Relaxed surfaces of Gd2BiO2 (I4/mmm)

Miller indices refer to the conventional cell with roughly a = 3.9 Å, c = 13.6 Å. A slab's termination, or an adsorbate's site, needn't be the most stable one. Unless it was free, the lattice is the bulk crystal's, which may come from another functional.

A (001) slab with Bi4 beyond the crystal's formula (12 Bi, 16 Gd and 16 O atoms, net moment 1.5 μB), relaxed in r2SCAN:
44
Lattice="7.8167 0 0 0 7.8167 0 0 0 29.0227" pbc="T T F"
Bi 4.336 0.376 7.395
Bi 4.335 3.536 7.396
Bi 7.388 4.287 7.393
Bi 7.39 7.447 7.396
Gd 1.994 1.954 9.962
Gd 5.859 1.954 10.049
Gd 1.914 5.863 9.959
Gd 5.865 5.863 10.048
O 1.954 0 11.059
O 0.041 1.954 11.1
O 1.954 3.909 11.059
O 0.021 5.863 11.147
O 3.867 5.863 11.096
O 5.862 0.001 11.187
O 3.886 1.955 11.152
O 5.862 3.908 11.186
Gd 0.023 0.01 12.27
Gd 0.023 3.9 12.27
Gd 3.885 3.922 12.269
Gd 3.885 7.804 12.27
Bi 1.953 1.954 14.516
Bi 5.867 1.955 14.522
Bi 1.954 5.863 14.516
Bi 5.859 5.864 14.517
Gd 3.933 0.023 16.773
Gd 7.792 0.024 16.772
Gd 3.933 3.887 16.77
Gd 7.793 3.887 16.771
O 1.954 0.041 17.846
O 1.955 3.87 17.844
O 3.949 5.863 17.848
O 7.777 5.864 17.847
O 5.863 0.026 17.987
O 3.934 1.955 17.982
O 7.793 1.955 17.983
O 5.863 3.885 17.982
Gd 1.954 5.863 18.917
Gd 1.955 1.957 19.062
Gd 5.862 1.958 19.113
Gd 5.863 5.863 19.064
Bi 0.38 4.281 21.546
Bi 3.529 4.28 21.547
Bi 0.384 7.426 21.555
Bi 3.523 7.424 21.555

A (001) slab with Bi2 beyond the crystal's formula (10 Bi, 16 Gd and 16 O atoms, net moment 2 μB), relaxed in r2SCAN:
42
Lattice="7.8167 0 0 0 7.8167 0 0 0 29.0227" pbc="T T F"
Bi 0.631 7.218 7.3
Bi 0.128 4.256 7.76
Bi 3.593 7.717 7.762
Gd 5.87 1.972 9.913
Gd 1.952 1.941 9.956
Gd 5.902 5.892 9.951
Gd 1.953 5.89 10.095
O 5.883 0.048 11.045
O 3.934 1.993 11.038
O 7.794 1.959 11.049
O 5.849 3.91 11.033
O 1.981 3.889 11.145
O 3.954 5.861 11.14
O 1.945 0.05 11.198
O 7.793 5.898 11.194
Gd 3.943 0.033 12.222
Gd 7.805 3.903 12.221
Gd 7.796 0.043 12.285
Gd 3.934 3.913 12.262
Bi 1.958 1.983 14.516
Bi 5.857 1.982 14.506
Bi 1.966 5.874 14.511
Bi 5.853 5.874 14.511
Gd 0.02 0.044 16.739
Gd 3.874 0.034 16.798
Gd 0.012 3.904 16.8
Gd 3.883 3.914 16.76
O 5.871 0.051 17.825
O 0.023 5.899 17.83
O 5.837 3.89 17.879
O 3.863 5.864 17.882
O 1.933 0.049 17.976
O 0.022 1.96 17.974
O 3.883 1.994 17.983
O 1.968 3.91 17.989
Gd 5.864 5.892 18.928
Gd 5.864 1.942 19.067
Gd 1.947 1.973 19.109
Gd 1.916 5.893 19.071
Bi 7.691 4.264 21.266
Bi 4.221 7.718 21.262
Bi 7.184 7.225 21.725

A (001) slab (8 Bi, 16 Gd and 16 O atoms), relaxed in r2SCAN:
40
Lattice="7.8167 0 0 0 7.8167 0 0 0 29.0227" pbc="T T F"
Bi 0 0 7.762
Bi 3.908 0 7.762
Gd 1.954 1.795 9.995
Gd 5.862 1.795 9.995
Gd 1.954 6.022 9.995
Gd 5.863 6.022 9.995
O 1.954 3.908 10.845
O 5.863 3.908 10.845
O 0 1.923 11.141
O 3.908 1.923 11.141
O 0 5.893 11.141
O 3.908 5.893 11.141
O 1.954 0 11.302
O 5.863 0 11.302
Gd 0 3.908 12.137
Gd 3.908 3.908 12.137
Gd 0 0 12.372
Gd 3.908 0 12.372
Bi 1.954 2.101 14.511
Bi 5.862 2.101 14.511
Bi 1.955 5.716 14.511
Bi 5.863 5.716 14.511
Gd 0 0 16.651
Gd 3.908 0 16.651
Gd 0 3.908 16.886
Gd 3.908 3.908 16.886
O 1.954 0 17.721
O 5.863 0 17.721
O 0 1.923 17.882
O 3.908 1.923 17.882
O 0 5.893 17.882
O 3.908 5.893 17.882
O 1.954 3.908 18.177
O 5.863 3.908 18.177
Gd 1.954 1.795 19.027
Gd 5.862 1.795 19.027
Gd 1.954 6.022 19.027
Gd 5.863 6.022 19.027
Bi 0 0 21.261
Bi 3.908 0 21.261

A (001) slab with Gd4O4 beyond the crystal's formula (2 Bi, 8 Gd and 8 O atoms), relaxed in r2SCAN:
18
Lattice="5.5272 0 0 0 5.5272 0 0 0 24.4785" pbc="T T F"
Gd 0 0 7.871
Gd 2.764 2.764 7.871
O 1.382 1.382 8.922
O 4.145 1.382 8.922
O 1.382 4.145 8.922
O 4.145 4.145 8.922
Gd 2.764 0 10.145
Gd 0 2.764 10.145
Bi 0 0 12.239
Bi 2.764 2.764 12.239
Gd 2.764 0 14.334
Gd 0 2.764 14.334
O 1.382 1.382 15.557
O 4.145 1.382 15.557
O 1.382 4.145 15.557
O 4.145 4.145 15.557
Gd 0 0 16.607
Gd 2.764 2.764 16.607

A (001) slab with Gd4O4 beyond the crystal's formula (6 Bi, 16 Gd and 16 O atoms), relaxed in r2SCAN:
38
Lattice="7.8167 0 0 0 7.8167 0 0 0 29.0227" pbc="T T F"
Bi 0 0 8.089
Gd 1.818 1.818 10.179
Gd 5.999 1.817 10.179
Gd 1.817 5.999 10.179
Gd 5.999 5.999 10.179
O 3.908 1.897 10.982
O 1.897 3.908 10.982
O 5.919 3.908 10.982
O 3.908 5.919 10.982
O 1.939 0 11.406
O 5.878 0 11.406
O 0 1.939 11.406
O 0 5.878 11.406
Gd 3.908 3.908 12.158
Gd 3.908 0 12.469
Gd 0 3.908 12.469
Gd 0 0 12.615
Bi 2.056 2.056 14.512
Bi 5.761 2.056 14.511
Bi 2.056 5.761 14.511
Bi 5.761 5.761 14.512
Gd 0 0 16.409
Gd 3.908 0 16.554
Gd 0 3.908 16.554
Gd 3.908 3.908 16.865
O 1.939 0 17.617
O 5.878 0 17.617
O 0 1.939 17.617
O 0 5.878 17.617
O 3.909 1.897 18.041
O 1.897 3.909 18.041
O 5.919 3.908 18.041
O 3.908 5.919 18.041
Gd 1.818 1.818 18.844
Gd 5.999 1.817 18.844
Gd 1.817 5.999 18.844
Gd 5.999 5.999 18.844
Bi 0 0 20.934
